Relaxed surfaces of U2Tc (Fmmm)

Miller indices refer to the conventional cell with roughly a = 4.5 Å, b = 5.0 Å, c = 9.7 Å. A slab's termination, or an adsorbate's site, needn't be the most stable one. Unless it was free, the lattice is the bulk crystal's, which may come from another functional.

A (113) slab (7 Tc and 14 U atoms), relaxed in r2SCAN+rVV10:
21
Lattice="3.3642 0 0 -1.1091 6.9786 0 0 0 29.5554" pbc="T T F"
U 3.008 2.189 7.675
U 0.625 6.949 7.773
Tc 1.828 4.28 8.039
U 1.832 6.765 10
Tc 1.327 2.128 10.157
U -0.085 4.557 10.235
U 1.497 4.369 12.368
Tc -0.024 6.776 12.429
U 2.944 2.187 12.549
U 1.104 1.936 14.681
Tc -0.382 4.352 14.778
U 1.497 6.768 14.875
U -0.344 6.517 17.007
Tc 2.624 1.928 17.126
U 1.103 4.335 17.187
U 2.685 4.147 19.321
Tc 1.274 6.576 19.398
U 0.769 1.939 19.555
Tc 0.772 4.423 21.516
U 1.975 1.754 21.782
U -0.408 6.514 21.881

A (010) slab (6 Tc and 12 U atoms), relaxed in r2SCAN+rVV10:
18
Lattice="4.4794 0 0 -2.2397 4.8543 0 0 0 27.9714" pbc="T T F"
U 2.178 2.34 7.589
U -0.061 3.889 7.699
Tc -0.061 0.675 7.921
U -0.061 2.48 10.12
Tc 2.178 0.732 10.185
U 2.178 3.841 10.212
U 2.178 2.507 12.65
Tc -0.061 0.765 12.686
U -0.061 3.876 12.703
Tc 2.178 0.79 15.179
U -0.061 2.534 15.164
U 2.178 3.903 15.213
Tc -0.061 0.819 17.682
U 2.178 2.564 17.659
U -0.061 3.925 17.737
Tc 2.178 0.865 19.946
U -0.061 2.506 20.177
U 2.178 4.057 20.268

A (100) slab (7 Tc and 14 U atoms), relaxed in r2SCAN+rVV10:
21
Lattice="5.0206 0 0 -2.5103 4.8543 0 0 0 28.8583" pbc="T T F"
U 2.51 1.714 7.726
U 0 3.14 7.726
Tc 0 0 7.953
Tc 2.51 0 9.907
U 0 1.738 9.906
U 2.51 3.116 9.906
Tc 0 0 12.181
U 2.51 1.751 12.186
U 0 3.103 12.186
Tc 2.51 0 14.429
U 0 1.74 14.429
U 2.51 3.114 14.429
Tc 0 0 16.678
U 2.51 1.751 16.672
U 0 3.103 16.672
Tc 2.51 0 18.951
U 0 1.738 18.952
U 2.51 3.116 18.952
Tc 0 0 20.906
U 2.51 1.714 21.132
U 0 3.14 21.132

A (133) slab (20 Tc and 40 U atoms), relaxed in r2SCAN+rVV10:
60
Lattice="8.2892 0 0 2.6037 9.3347 0 0 0 29.6412" pbc="T T F"
U 4.483 7.748 8.021
U 10.023 7.304 8.205
Tc 7.045 7.421 8.343
U 0.96 0.529 8.92
U 3.774 0.573 9.031
U 9.257 5.017 9.013
U 6.327 5.16 9.296
Tc 3.772 5.249 9.446
Tc 6.407 0.446 9.51
U 5.435 2.775 10.341
U 2.84 2.636 10.424
Tc 8.324 2.843 10.587
U 2.522 7.486 10.648
U 8.194 7.383 10.818
Tc 5.352 7.596 10.758
U 7.251 5.18 11.85
U 1.847 0.654 11.931
U 7.532 0.49 11.975
Tc 1.81 5.162 11.992
Tc 4.641 0.569 12.057
U 4.613 5.085 12.094
U 3.668 3.022 13.329
U 1.035 2.866 13.435
Tc 6.471 2.945 13.394
Tc 3.606 7.654 13.437
U 9.052 7.705 13.409
U 6.432 7.554 13.481
U 8.315 0.836 14.747
Tc 8.279 5.39 14.786
U 5.436 5.471 14.763
Tc 2.853 0.744 14.855
U 5.696 0.663 14.878
U 2.817 5.298 14.894
Tc 4.66 3.188 16.247
U 1.808 3.267 16.206
U 4.684 7.763 16.233
Tc 10.129 7.814 16.204
U 7.304 7.915 16.161
U 7.464 3.111 16.312
U 6.519 1.048 17.547
Tc 1.033 0.971 17.649
Tc 6.491 5.565 17.585
U 9.285 5.479 17.711
U 3.6 5.644 17.666
U 3.881 0.954 17.792
U 5.542 8.086 18.823
Tc 8.384 7.872 18.883
U 2.925 7.983 18.993
Tc 2.808 3.291 19.054
U 8.292 3.497 19.217
U 5.697 3.359 19.3
Tc 4.725 5.688 20.131
Tc 7.36 0.885 20.195
U 4.804 0.973 20.346
U 1.875 1.117 20.628
U 7.358 5.561 20.61
U 1.882 5.605 20.721
Tc 6.69 8.047 21.298
U 3.712 8.164 21.436
U 9.253 7.721 21.62

A (111) slab (5 Tc and 10 U atoms), relaxed in r2SCAN+rVV10 with the first 6 atoms held:
15
Lattice="3.3642 0 0 -1.4911 5.1339 0 0 0 30.2105" pbc="T T F"
U 1.109 0.02 13.019
Tc 1.109 2.958 14.031
U 2.6 0.762 15.042
U -0.764 4.066 16.18
Tc 0.727 1.87 17.191
U 0.727 4.808 18.203
Tc 1.74 4.879 8.11
U -0.609 2.946 8.619
U 1.382 1.09 9.909
Tc 1.308 4.06 10.92
U -0.309 1.896 11.82
U 2.321 3.02 19.298
Tc 0.754 0.867 20.321
U 1.144 3.767 21.541
U -0.581 2.053 22.338

A (112) slab (10 Tc and 20 U atoms), relaxed in r2SCAN+rVV10 with the first 10 atoms held:
30
Lattice="3.3642 0 0 0.7641 11.7874 0 0 0 28.7991" pbc="T T F"
U 2.982 0.664 12.225
U 1.873 10.383 12.83
Tc 3.364 7.996 13.216
U 1.491 5.609 13.601
U 2.982 3.542 14.207
Tc 1.109 1.155 14.592
U 3.364 10.555 14.978
U 1.491 8.488 15.583
Tc 2.982 6.101 15.969
U 1.109 3.714 16.354
Tc 0.85 11.299 8.027
U 1.992 9.304 8.084
U 0.676 7.158 8.614
U 3.001 2.563 9.401
Tc 1.847 4.653 9.358
U 1.611 0.412 9.994
Tc 3.669 9.803 10.506
U 1.861 7.469 10.834
U 3.311 5.374 11.479
Tc 1.365 2.991 11.882
U 2.619 1.641 17
Tc 1.566 11.09 17.314
U 2.976 8.724 17.713
U 1.154 6.619 18.324
Tc 2.659 4.292 18.721
U 0.438 1.79 19.292
Tc 1.341 9.338 19.829
U 3.201 11.511 19.82
U 3.332 6.94 20.571
U 1.071 4.769 20.912

A (313) slab (10 Tc and 20 U atoms), relaxed in r2SCAN+rVV10:
30
Lattice="5.346 0 0 0.9383 7.8006 0 0 0 27.3046" pbc="T T F"
U 3.694 7.513 7.819
U 1.468 2.308 7.978
Tc 5.101 5.094 8.065
U 2.899 4.532 8.743
U 1.551 7.112 8.977
Tc 4.405 1.888 9.168
U 1.894 1.639 10.341
Tc 4.379 6.83 10.398
U 0.573 4.22 10.461
U 1.89 6.379 11.588
U 5.051 1.184 11.747
Tc 3.477 3.837 11.672
U 0.951 3.441 12.934
Tc 2.53 0.834 12.996
U 5.059 6.072 13.046
U 5.349 0.441 14.259
Tc 2.532 5.679 14.308
U 4.112 3.071 14.37
Tc 1.586 2.676 15.633
U 5.357 5.329 15.558
U 3.172 0.133 15.716
U 4.489 2.293 16.843
Tc 1.622 7.483 16.907
U 3.168 4.873 16.964
Tc 0.658 4.625 18.136
U 4.449 7.201 18.328
U 2.163 1.981 18.561
Tc 5.308 1.419 19.24
U 3.595 4.204 19.327
U 2.307 6.8 19.485

A (137) slab (11 Tc and 22 U atoms), relaxed in r2SCAN+rVV10:
33
Lattice="7.3339 0 0 0.3335 7.165 0 0 0 26.3067" pbc="T T F"
U 3.825 0.114 8.016
Tc 1.066 0.993 8.294
U 5.414 2.102 8.302
U 3.18 3.292 8.728
U 1.034 5.946 8.734
Tc 0.233 3.799 9.071
U 4.858 5.119 9.251
Tc 6.076 0.003 10.229
U 3.271 0.715 10.426
U 0.833 1.609 10.856
Tc 5.265 2.83 11.116
U 2.588 3.941 11.198
U 7.252 4.751 11.783
Tc 4.276 5.83 12.105
U 1.436 6.704 12.404
U 5.753 0.675 12.99
Tc 2.989 1.62 13.153
U 0.225 2.565 13.317
U 4.875 3.701 13.903
Tc 2.036 4.575 14.201
U 6.394 5.654 14.524
U 3.724 6.464 15.108
Tc 0.714 0.409 15.191
U 5.146 1.63 15.45
U 2.708 2.525 15.881
Tc 7.236 3.237 16.077
U 1.454 5.286 17.056
Tc 6.078 6.606 17.236
U 5.278 4.459 17.573
U 3.132 7.113 17.578
U 0.564 1.138 18.005
Tc 4.912 2.247 18.012
U 2.154 3.125 18.291

A (335) slab (11 Tc and 22 U atoms), relaxed in r2SCAN+rVV10:
33
Lattice="3.3642 0 0 -0.727 16.7898 0 0 0 25.8564" pbc="T T F"
U 0.007 2.258 7.815
U 1.721 0.482 8.391
Tc 0.217 9.777 8.494
U 1.399 7.779 8.604
U 0.149 5.638 9.176
Tc 2.323 14.865 9.394
U 0.385 12.932 9.589
Tc 1.417 3.203 9.953
U 1.628 10.744 10.45
U 2.967 0.902 10.704
Tc -0.275 8.342 11.04
U 1.354 6.025 11.375
U 0.413 15.764 11.541
Tc 1.961 13.499 12.098
U 2.903 4.041 12.168
U 0.18 11.245 12.535
Tc 1.109 1.715 12.928
U 1.312 8.975 13.322
U 1.953 16.179 13.688
Tc 2.895 6.721 13.758
U 1.079 4.456 14.315
U 0.137 14.195 14.481
Tc 1.766 11.878 14.817
U 2.615 2.528 15.152
U -0.136 9.476 15.407
Tc 0.801 0.227 15.903
U 1.106 7.288 16.267
Tc 2.532 5.355 16.462
U 1.342 14.582 16.681
U 0.092 12.441 17.252
Tc 1.274 10.443 17.362
U 0.497 2.949 17.465
U 2.212 1.173 18.041

A (133) slab (10 Tc and 20 U atoms), relaxed in r2SCAN+rVV10:
30
Lattice="5.4649 0 0 -1.1531 7.0794 0 0 0 28.2303" pbc="T T F"
U 0.055 5.002 7.842
U 2.658 0.488 7.912
Tc 3.951 2.478 8.085
U 1.511 3.286 8.902
U 0.37 0.814 9.04
Tc 2.984 5.668 9.265
U 0.389 6.097 10.586
Tc 3.08 1.393 10.694
U 4.621 3.769 10.655
U 0.475 1.882 11.916
Tc 1.965 4.244 12.006
U 3.553 6.643 12.033
U -0.715 4.672 13.37
Tc 0.854 7.061 13.413
U 3.535 2.361 13.479
U 4.789 0.429 14.751
Tc 0.851 2.809 14.817
U 2.42 5.198 14.86
U 3.617 3.227 16.197
Tc -0.26 5.626 16.224
U 2.383 0.909 16.314
Tc -0.222 1.397 17.536
U 1.317 3.773 17.644
U 2.549 6.101 17.575
Tc 4.186 4.201 18.965
U 2.489 1.976 19.191
U 0.194 6.583 19.329
Tc 4.372 0.312 20.146
U 0.2 2.302 20.318
U 1.65 4.868 20.388

A (111) slab (10 Tc and 20 U atoms), relaxed in r2SCAN+rVV10 with the first 12 atoms held:
30
Lattice="3.3642 0 0 0.382 10.2678 0 0 0 31.2219" pbc="T T F"
U 1.109 0.02 13.019
U 2.982 5.154 13.019
Tc 1.109 2.958 14.031
Tc 2.982 8.092 14.031
U 2.6 0.762 15.042
U 1.109 5.896 15.042
U 2.6 4.066 16.18
U 1.109 9.2 16.18
Tc 0.727 1.87 17.191
Tc 2.6 7.004 17.191
U 0.727 4.808 18.203
U 2.6 9.941 18.203
Tc 0.409 9.898 8.127
U 1.658 8.041 8.713
U 3.287 2.788 8.847
U 1.568 1.096 9.756
U 0.265 6.129 9.753
Tc 1.45 3.995 10.906
Tc 3.309 9.133 10.948
U 2.934 1.839 11.925
U 1.47 6.974 11.858
U 0.776 8.122 19.297
U 2.24 2.988 19.364
Tc 0.401 0.828 20.274
Tc 2.259 5.967 20.316
U 3.444 3.832 21.469
U 2.141 8.866 21.466
U 0.422 7.173 22.374
U 2.052 1.92 22.508
Tc 3.301 0.063 23.095

A (021) slab (10 Tc and 20 U atoms), relaxed in r2SCAN+rVV10:
30
Lattice="4.4794 0 0 -2.2397 10.0278 0 0 0 27.2314" pbc="T T F"
U 0 3.038 8.005
Tc 2.24 4.556 8.62
U 0 6.246 8.77
U 2.24 7.787 8.845
U 0 0.994 9.417
Tc 0 9.275 9.524
U 2.24 2.269 10.194
Tc 0 3.943 10.761
U 2.24 5.68 11.144
U 0 7.093 11.247
Tc 2.24 8.76 11.703
U 2.24 0.409 12.129
U 0 1.725 12.632
Tc 2.24 3.394 13.122
U 0 5.093 13.528
U 2.24 6.492 13.703
Tc 0 8.192 14.109
U 2.24 9.86 14.599
U 2.24 1.149 15.102
Tc 0 2.825 15.529
U 2.24 4.493 15.984
U 0 5.906 16.088
Tc 2.24 7.642 16.47
U 0 9.317 17.038
Tc 2.24 2.31 17.708
U 0 0.564 17.814
U 0 3.798 18.387
U 2.24 5.339 18.461
Tc 0 7.029 18.612
U 2.24 8.548 19.226

A (117) slab (10 Tc and 20 U atoms), relaxed in r2SCAN+rVV10:
30
Lattice="3.3642 0 0 -0.345 12.6657 0 0 0 27.5647" pbc="T T F"
U 2.934 2.607 7.849
Tc 0.657 10.012 8.214
U 1.706 4.819 8.419
U -0.233 12.02 8.636
Tc 0.283 6.568 9.383
U 1.29 1.577 9.485
U 2.196 8.967 10.249
Tc 3.236 3.739 10.677
U 0.91 11.133 10.881
U 1.826 5.893 11.631
Tc 2.954 0.663 11.75
U 0.396 8.021 12.166
U 1.434 2.82 12.835
Tc 2.26 10.209 13.124
U 0.006 4.922 13.508
U 0.758 12.415 14.057
Tc 1.869 7.129 14.441
U 3.039 1.851 14.729
U 0.368 9.316 15.399
Tc 1.519 4.009 15.815
U 2.302 11.444 15.933
U -0.146 6.204 16.683
Tc 1.237 0.932 16.887
U 1.932 8.37 17.315
U 3.184 3.094 18.08
Tc 0.481 10.769 18.181
U 0.997 5.317 18.929
U 2.422 12.518 19.146
Tc 0.107 7.325 19.35
U 1.539 2.065 19.716

A (114) slab (11 Tc and 22 U atoms), relaxed in r2SCAN+rVV10 with the first 12 atoms held:
33
Lattice="3.3642 0 0 1.5281 16.5229 0 0 0 25.7899" pbc="T T F"
U 3.746 6.583 11.088
U 2.255 8.735 11.206
Tc 4.128 11.114 11.638
U 2.637 13.493 12.07
U 4.51 15.644 12.188
Tc 1.491 1.5 12.62
U 3.364 3.879 13.052
U 1.873 6.03 13.17
Tc 3.746 8.409 13.602
U 2.255 10.788 14.034
U 4.128 12.939 14.152
Tc 2.637 15.318 14.584
Tc 3.335 0.133 7.975
U 2.081 2.463 8.04
U 3.458 4.629 8.218
Tc 2.284 6.634 8.861
U 1.088 9.31 9.018
U 2.42 11.5 9.212
Tc 4.346 13.539 9.822
U 2.613 16.041 9.907
U 3.287 1.9 10.229
Tc 1.795 4.202 10.688
U 2.955 1.124 15.036
U 1.54 3.347 15.149
Tc 3.493 5.714 15.513
U 2.021 8.089 15.932
U 1.037 10.387 16.304
Tc 2.488 12.878 16.383
U 4.372 14.914 17.036
U 0.795 0.587 17.212
Tc 2.999 3.277 17.342
U 1.822 5.322 17.977
U 3.167 7.47 18.083

A (114) slab (22 Tc and 44 U atoms), relaxed in r2SCAN+rVV10 with the first 28 atoms held:
66
Lattice="3.3642 0 0 -0.308 33.0457 0 0 0 26.2217" pbc="T T F"
U 0.382 6.583 11.088
U 1.91 23.106 11.088
U 2.255 8.735 11.206
U 0.419 25.258 11.206
Tc 0.764 11.114 11.638
Tc 2.292 27.637 11.638
U 2.637 13.493 12.07
U 0.801 30.015 12.07
U 1.146 15.644 12.188
U 2.674 32.167 12.188
Tc 1.491 1.5 12.62
Tc 3.019 18.023 12.62
U 0 3.879 13.052
U 1.528 20.402 13.052
U 1.873 6.03 13.17
U 0.037 22.553 13.17
Tc 0.382 8.409 13.602
Tc 1.91 24.932 13.602
U 2.255 10.788 14.034
U 0.419 27.311 14.034
U 0.764 12.939 14.152
U 2.292 29.462 14.152
Tc 2.637 15.318 14.584
Tc 0.801 31.841 14.584
U 2.982 1.174 15.016
U 1.146 17.697 15.016
U 1.491 3.326 15.134
U 3.019 19.848 15.134
Tc 3.356 0.127 7.985
U 2.095 2.461 8.041
U 0.243 18.962 8.142
U 0.104 4.629 8.217
U 1.597 21.113 8.26
Tc 2.287 6.637 8.86
Tc 0.431 23.143 8.873
U 1.088 9.315 9.017
U 2.608 25.827 9.021
U 2.414 11.502 9.209
U 0.573 28.023 9.209
Tc 0.906 13.558 9.842
Tc 2.534 30.055 9.82
U 2.358 16.037 9.916
U 0.811 32.574 9.915
U 3.303 1.906 10.229
U 1.384 18.342 10.292
Tc 1.8 4.204 10.685
Tc -0.072 20.72 10.716
Tc 0.109 5.712 15.506
Tc 1.601 22.228 15.537
U 2.017 8.09 15.93
U 0.098 24.526 15.993
U 1.043 10.395 16.305
U 2.282 26.903 16.307
Tc 2.495 12.874 16.38
Tc 0.56 29.423 16.402
U 0.987 14.93 17.013
U 2.52 31.454 17.012
U 0.793 0.605 17.201
U 2.313 17.117 17.204
Tc 2.97 3.289 17.348
Tc 1.115 19.795 17.362
U 1.804 5.319 17.962
U -0.067 21.803 18.005
U 3.158 7.47 18.079
U 1.306 23.971 18.181
Tc 0.045 26.305 18.237

A (131) slab (10 Tc and 20 U atoms), relaxed in r2SCAN+rVV10 with the first 12 atoms held:
30
Lattice="5.346 0 0 -2.5311 6.5973 0 0 0 30.4011" pbc="T T F"
Tc 0 1.91 12.353
U 2.821 0.707 12.848
U -1.883 5.95 13.405
Tc 0.938 4.746 13.901
U 3.76 3.542 14.396
U 1.586 2.189 14.953
Tc 4.408 0.985 15.448
U -0.648 6.378 15.943
U 2.525 5.024 16.501
Tc 0 3.821 16.996
U 2.821 2.617 17.491
U 0.648 1.263 18.048
Tc 2.346 6.578 8.145
U 0.185 5.584 8.368
U 3.111 4.027 8.682
Tc 0.909 3.119 9.413
U 3.754 1.689 9.692
U 1.492 0.256 10.209
Tc 1.828 5.679 10.897
U -0.664 4.493 11.353
U 2.511 3.109 11.855
Tc 3.5 0.053 18.535
U -1.54 5.481 19.09
U 1.641 4.042 19.485
Tc -0.841 2.871 20.053
U 2.017 1.719 20.876
U 5.105 0.297 21.123
Tc 0.12 5.516 21.417
U 3.001 4.55 22.248
U 0.843 3.256 22.494

A (210) slab (11 Tc and 22 U atoms), relaxed in r2SCAN+rVV10:
33
Lattice="7.3339 0 0 -0.9079 7.2775 0 0 0 25.647" pbc="T T F"
U 1.583 2.757 7.946
U 3.886 5.365 7.946
Tc 6.654 0.601 7.952
U 4.192 0.485 8.392
U 6.464 3.057 8.392
Tc 1.365 5.271 8.925
U 1.71 0.778 9.574
U 5.866 5.484 9.574
Tc 3.648 3.255 9.755
Tc 6.082 1.105 10.723
U 0.867 3.431 11.005
U 3.129 5.993 11.005
U 3.406 1.143 11.543
U 5.713 3.756 11.543
Tc 0.39 6.132 11.919
U 0.748 1.554 12.824
Tc 2.863 3.948 12.824
U 4.977 6.342 12.824
Tc 5.335 1.765 13.728
U 0.012 4.14 14.104
U 2.319 6.753 14.104
U 2.596 1.904 14.642
U 4.858 4.466 14.642
Tc -0.357 6.791 14.924
Tc 2.077 4.642 15.892
U -0.141 2.412 16.073
U 4.015 7.119 16.073
Tc 4.36 2.626 16.722
U 2.441 0.134 17.255
U 6.595 4.839 17.255
Tc 7.313 0.018 17.695
U 1.839 2.531 17.701
U 4.142 5.139 17.701

A (210) slab (16 Tc and 32 U atoms), relaxed in r2SCAN+rVV10:
48
Lattice="7.3339 0 0 -0.9079 7.2775 0 0 0 30.7606" pbc="T T F"
Tc 6.667 0.589 7.946
U 1.601 2.716 7.936
U 3.929 5.353 7.936
U 4.219 0.478 8.42
U 6.474 3.032 8.42
Tc 1.412 5.229 8.928
U 1.705 0.76 9.592
U 5.883 5.491 9.592
Tc 3.685 3.222 9.762
Tc 6.102 1.088 10.746
U 0.917 3.389 10.959
U 3.176 5.948 10.959
U 3.391 1.13 11.619
U 5.725 3.773 11.619
Tc 0.325 6.189 11.879
U 0.723 1.625 12.822
Tc 2.838 3.97 12.831
U 4.903 6.359 12.822
Tc 5.229 1.859 13.765
U -0.101 4.19 13.885
U 2.256 6.859 13.885
U 2.418 2.028 14.816
U 4.713 4.627 14.816
Tc -0.586 6.993 14.925
Tc 1.84 4.851 15.836
U -0.256 2.539 15.944
U 3.875 7.217 15.944
U 2.263 0.378 16.875
U 6.331 4.986 16.875
Tc 4.267 2.708 16.996
Tc 6.658 0.597 17.929
U 1.438 2.942 17.939
U 3.684 5.486 17.939
Tc 0.928 5.656 18.882
U 3.771 0.794 19.141
U 6.105 3.438 19.141
U 1.245 1.178 19.801
U 5.411 5.896 19.801
Tc 3.394 3.479 20.014
Tc 5.81 1.345 20.998
U 0.456 3.807 21.168
U 2.704 6.354 21.168
Tc -0.159 6.616 21.833
U 3.021 1.535 22.341
U 5.277 4.089 22.341
U 0.561 1.851 22.824
Tc 2.828 3.979 22.815
U 4.658 6.492 22.824

A (112) slab (20 Tc and 40 U atoms), relaxed in r2SCAN+rVV10 with the first 22 atoms held:
60
Lattice="3.3642 0 0 1.5281 23.5748 0 0 0 29.1847" pbc="T T F"
U 2.982 0.664 12.225
U 3.746 12.451 12.225
U 1.873 10.383 12.83
U 2.637 22.171 12.83
Tc 3.364 7.996 13.216
Tc 4.128 19.784 13.216
U 1.491 5.609 13.601
U 2.255 17.397 13.601
U 2.982 3.542 14.207
U 3.746 15.329 14.207
Tc 1.109 1.155 14.592
Tc 1.873 12.942 14.592
U 3.364 10.555 14.978
U 4.128 22.343 14.978
U 1.491 8.488 15.583
U 2.255 20.275 15.583
Tc 2.982 6.101 15.969
Tc 3.746 17.888 15.969
U 1.109 3.714 16.354
U 1.873 15.501 16.354
U 2.6 1.646 16.96
U 3.364 13.433 16.96
Tc 1.609 23.092 8.041
U 2.748 21.089 8.091
U 2.253 9.166 8.195
U 0.595 7.347 8.57
U 1.455 18.927 8.618
Tc 1.838 4.66 9.334
U 2.932 2.601 9.394
U 3.907 14.324 9.405
Tc 2.656 16.488 9.379
U 2.56 12.238 9.93
U 1.596 0.414 10.004
Tc 3.724 9.811 10.488
Tc 4.43 21.587 10.507
U 2.647 19.267 10.837
U 1.837 7.451 10.887
U 3.31 5.395 11.466
U 4.102 17.148 11.475
Tc 1.354 3.004 11.884
Tc 2.177 14.773 11.882
Tc 1.628 11.093 17.301
Tc 2.333 22.899 17.303
U 3.036 8.702 17.719
U 3.773 20.524 17.71
U 1.145 6.646 18.298
U 1.863 18.405 18.347
Tc 2.622 4.286 18.696
Tc 3.445 16.085 18.677
U 1.386 13.683 19.181
U 0.422 1.859 19.255
U 3.414 11.496 19.791
Tc 1.854 21.184 19.805
U 3.968 23.348 19.78
Tc 1.144 9.437 19.851
U 2.388 6.75 20.615
U 3.056 18.744 20.566
U 0.729 4.931 20.99
Tc 2.901 14.579 21.143
U 1.762 16.583 21.094

A (011) slab (7 Tc and 14 U atoms), relaxed in r2SCAN+rVV10:
21
Lattice="4.4794 0 0 0 5.4649 0 0 0 30.4038" pbc="T T F"
U 0 2.593 7.975
Tc 2.24 3.895 8.79
U 0 0.314 8.987
U 2.24 1.424 9.913
Tc 0 3 10.818
U 2.24 4.648 11.489
U 0 0.418 12.193
Tc 2.24 1.962 12.987
U 0 3.55 13.74
U 2.24 4.751 14.42
Tc 0 0.853 15.202
U 2.24 2.419 15.984
U 0 3.62 16.664
Tc 2.24 5.208 17.417
U 0 1.287 18.211
U 2.24 2.522 18.915
Tc 0 4.17 19.586
U 2.24 0.281 20.491
U 0 1.391 21.417
Tc 2.24 3.275 21.614
U 0 4.577 22.429

A (311) slab (10 Tc and 20 U atoms), relaxed in r2SCAN+rVV10 with the first 12 atoms held:
30
Lattice="5.4649 0 0 2.0057 7.0543 0 0 0 29.1257" pbc="T T F"
Tc 2.006 5.632 11.958
U 4.766 6.985 12.411
U 5.864 1.453 12.92
Tc 3.159 2.807 13.374
U 5.919 4.16 13.827
U 3.558 5.682 14.336
Tc 6.317 7.035 14.789
U 1.607 1.334 15.243
U 4.711 2.857 15.752
Tc 2.006 4.21 16.205
U 4.766 5.563 16.658
U 0.399 0.031 17.168
Tc 5.052 0.273 8.031
U 2.692 1.38 8.3
U 5.767 2.99 8.772
Tc 3.268 4.076 9.29
U 6.033 5.683 9.291
U 1.529 0.005 10.051
Tc 4.272 1.468 10.608
U 1.558 2.867 10.999
U 4.655 4.294 11.538
Tc 3.204 1.326 17.675
U 5.982 2.611 18.034
U 3.606 4.187 18.519
Tc 6.391 5.538 19.033
U 1.6 0.068 19.916
U 4.756 1.372 20.085
Tc 2.013 2.781 20.269
U 4.831 4.13 20.767
U 2.528 5.323 21.25

A (201) slab (20 Tc and 40 U atoms), relaxed in r2SCAN+rVV10 with the first 22 atoms held:
60
Lattice="10.0411 0 0 -2.5103 9.9635 0 0 0 26.3319" pbc="T T F"
U 0 2.021 11.289
U 5.021 2.021 11.289
Tc 2.51 3.723 11.682
Tc 7.531 3.723 11.682
U 0 5.426 12.075
U 5.021 5.426 12.075
U 2.51 6.751 12.38
U 7.531 6.751 12.38
Tc 0 8.453 12.773
Tc 5.021 8.453 12.773
U 0 0.192 13.166
U 5.021 0.192 13.166
U 2.51 1.517 13.472
U 7.531 1.517 13.472
Tc 0 3.22 13.864
Tc 5.021 3.22 13.864
U 2.51 4.922 14.257
U 7.531 4.922 14.257
U 0 6.247 14.563
U 5.021 6.247 14.563
Tc 2.51 7.95 14.956
Tc 7.531 7.95 14.956
U 0.161 6.318 7.934
U 2.356 7.716 8.102
U 7.534 7.846 8.134
Tc 5.107 9.32 8.669
Tc -0.017 9.43 8.696
U 5.009 1.123 8.839
U 0.029 1.258 8.846
U 7.516 2.536 9.147
U 2.519 2.566 9.121
Tc 0.013 4.27 9.619
Tc 5.053 4.128 9.73
U 7.383 5.904 9.664
U 2.691 5.878 9.786
U 5.045 7.223 9.932
U -0.054 7.277 10.255
Tc 2.478 8.953 10.56
Tc 7.544 8.969 10.593
U 7.536 0.666 10.941
U 2.512 0.728 10.951
U 0.001 9.596 15.334
U 5.036 9.6 15.349
U 5.008 1.061 15.64
U -0.02 1.029 15.671
Tc 2.504 2.701 15.947
Tc 7.506 2.656 15.963
U -0.08 4.368 16.649
U 5.098 4.411 16.636
U 7.53 5.748 16.681
U 2.509 5.855 16.818
Tc -0.046 7.499 16.863
Tc 5.083 7.525 16.872
U 7.545 9.139 17.442
U 2.54 9.253 17.483
U 7.408 0.629 17.727
U 2.517 0.523 17.781
Tc 0.346 2.416 17.946
Tc 4.608 2.445 17.98
U 2.522 3.957 18.384

A (013) slab (20 Tc and 40 U atoms), relaxed in r2SCAN+rVV10:
60
Lattice="8.9588 0 0 4.4794 8.9598 0 0 0 27.8773" pbc="T T F"
U 0.653 0.67 8.568
Tc 9.216 3.655 8.585
U 4.838 7.203 8.566
Tc 4.729 4.013 8.747
U 4.689 0.861 8.86
U 2.519 3.641 8.959
U 9.116 6.682 8.996
Tc 7.182 5.673 9.646
U 7.024 0.043 9.762
U 7.18 2.601 9.909
U 2.631 0.003 9.998
Tc 11.645 6.306 10.049
U 4.842 2.113 11.152
U 9.403 2.14 11.222
U 4.866 4.868 11.307
U 9.43 4.824 11.387
Tc 4.858 8.099 11.377
Tc 9.47 8.11 11.475
U 2.694 4.162 12.501
U 7.136 4.253 12.504
Tc 2.676 1.211 12.655
Tc 7.161 1.195 12.676
U 7.182 6.972 12.715
U 11.661 7.095 12.818
U 4.928 6.289 13.939
U 9.423 6.257 13.931
Tc 9.39 3.245 14.042
Tc 4.944 3.263 14.008
U 0.457 0.188 14.115
U 4.929 0.221 14.13
Tc 7.149 5.353 15.346
U 7.181 8.415 15.272
U 11.642 8.411 15.285
Tc 2.707 5.36 15.401
U 2.697 2.333 15.48
U 7.181 2.347 15.451
U 9.423 1.525 16.582
U 4.94 1.648 16.688
Tc 4.917 7.424 16.725
Tc 9.396 7.402 16.742
U 4.897 4.363 16.896
U 9.415 4.441 16.903
Tc 7.235 0.519 17.933
Tc 2.614 0.509 18.02
U 7.189 3.792 18.011
U 2.63 3.747 18.104
U 7.161 6.481 18.162
U 11.563 6.508 18.257
Tc 9.408 2.31 19.359
U 9.35 8.618 19.406
U 4.94 6.016 19.486
U 4.792 8.576 19.638
Tc 4.945 2.95 19.764
U 6.885 1.941 20.403
U 9.245 4.991 20.428
U 11.408 7.759 20.542
Tc 2.493 4.604 20.66
U 2.605 1.415 20.835
Tc 6.983 4.968 20.806
U 7.367 7.947 20.825

A (115) slab (10 Tc and 20 U atoms), relaxed in r2SCAN+rVV10 with the first 14 atoms held:
30
Lattice="3.3642 0 0 -0.727 9.6637 0 0 0 31.5383" pbc="T T F"
Tc 2.982 1.987 12.076
U 1.491 4.309 12.747
U 0 6.437 13.083
Tc 1.873 8.76 13.755
U 1.109 1.419 14.426
U 2.982 3.547 14.762
Tc 1.491 5.87 15.433
U 0 8.193 16.105
U 2.6 0.657 16.441
Tc 1.109 2.98 17.112
U -0.382 5.303 17.784
U 1.491 7.431 18.12
Tc 0.727 0.09 18.791
U 2.6 2.412 19.463
U 0.202 3.399 7.701
U 1.566 5.516 8.016
Tc 0.143 7.471 8.862
U 2.342 0.296 9.169
U 1.371 2.559 9.76
Tc -0.112 4.853 10.454
U 1.856 7.156 11.063
U 0.442 9.372 11.355
U 1.149 4.571 19.798
Tc -0.322 6.885 20.453
U 1.442 9.106 21.126
U 0.83 1.73 21.604
Tc 2.646 4.272 22.036
U 1.368 6.206 22.866
U 2.689 8.39 23.254
Tc 2.178 1.001 23.495
